Relaxed point defects in BiInO4 (Cmmm)

Each is one defect in a periodic cell, named by the atoms that it adds and removes. Nearby atoms may have rearranged, and its site needn't be the most stable one. Unless it was free, the lattice is the bulk crystal's, which may come from another functional.

One interstitial Ne atom (Bi12In12NeO48), relaxed in r2SCAN with the lattice free:
73
Lattice="-6.778 -7.0724 0 -6.8274 7.1201 0 0 0 -10.023" pbc="T T T"
Bi -10.158 -3.495 -10.017
O -8.095 -3.484 -10.018
O -11.559 0.033 -10.021
O -8.873 -0.017 -10.006
O -2.078 -0.032 -10.018
O -8.128 3.621 -10.007
O -5.442 3.571 -10.021
Bi -6.843 7.098 -10.017
O -6.792 -5.731 -8.352
In -6.75 -3.537 -8.352
O -10.182 -2.15 -8.352
O -3.407 -2.172 -8.352
O -6.765 -1.343 -8.352
In -3.424 0.021 -8.352
In -10.222 0.054 -8.352
O -6.8 1.355 -8.352
O -10.2 2.25 -8.352
O -3.381 2.215 -8.352
In -6.78 3.55 -8.352
O -6.819 5.754 -8.352
Bi -10.158 -3.495 -6.688
O -8.095 -3.484 -6.687
O -5.428 -3.522 -6.661
O -11.559 0.033 -6.684
O -8.873 -0.017 -6.699
Bi -6.814 -0.001 -6.682
O -4.746 0.005 -6.661
O -2.078 -0.032 -6.687
Bi -10.187 3.606 -6.682
O -8.128 3.621 -6.698
O -5.442 3.571 -6.684
Bi -6.843 7.098 -6.688
O -6.863 1.42 -5.074
O -10.137 2.184 -5.075
O -6.842 -5.739 -5.04
In -6.775 -3.544 -5.004
O -10.18 -2.167 -4.999
O -3.354 -2.229 -4.973
O -6.819 -1.287 -4.974
In -10.209 0.004 -5.024
In -3.398 0.027 -5.004
O -3.332 2.223 -5.039
In -6.792 3.6 -5.024
O -6.82 5.772 -4.999
Bi -6.773 -7.047 -3.341
O -5.427 -4.003 -3.341
O -8.104 -3.502 -3.341
Ne -5.088 -1.759 -3.341
O -11.542 0.035 -3.341
O -2.069 -0.014 -3.341
O -8.886 0.116 -3.341
Bi -6.832 0.187 -3.341
O -4.746 0.485 -3.341
Bi -10.169 3.416 -3.341
O -8.115 3.487 -3.341
Bi -3.4 3.532 -3.341
O -5.459 3.568 -3.341
In -6.775 -3.544 -1.678
O -10.18 -2.167 -1.683
O -3.354 -2.229 -1.709
O -6.819 -1.287 -1.708
In -10.209 0.004 -1.658
In -3.398 0.027 -1.678
In -6.792 3.6 -1.658
O -6.82 5.772 -1.683
O -6.842 -5.739 -1.642
O -6.863 1.42 -1.608
O -10.137 2.184 -1.607
O -3.332 2.223 -1.643
O -5.428 -3.522 -0.021
Bi -6.814 -0.001 0
O -4.746 0.005 -0.021
Bi -10.187 3.606 0
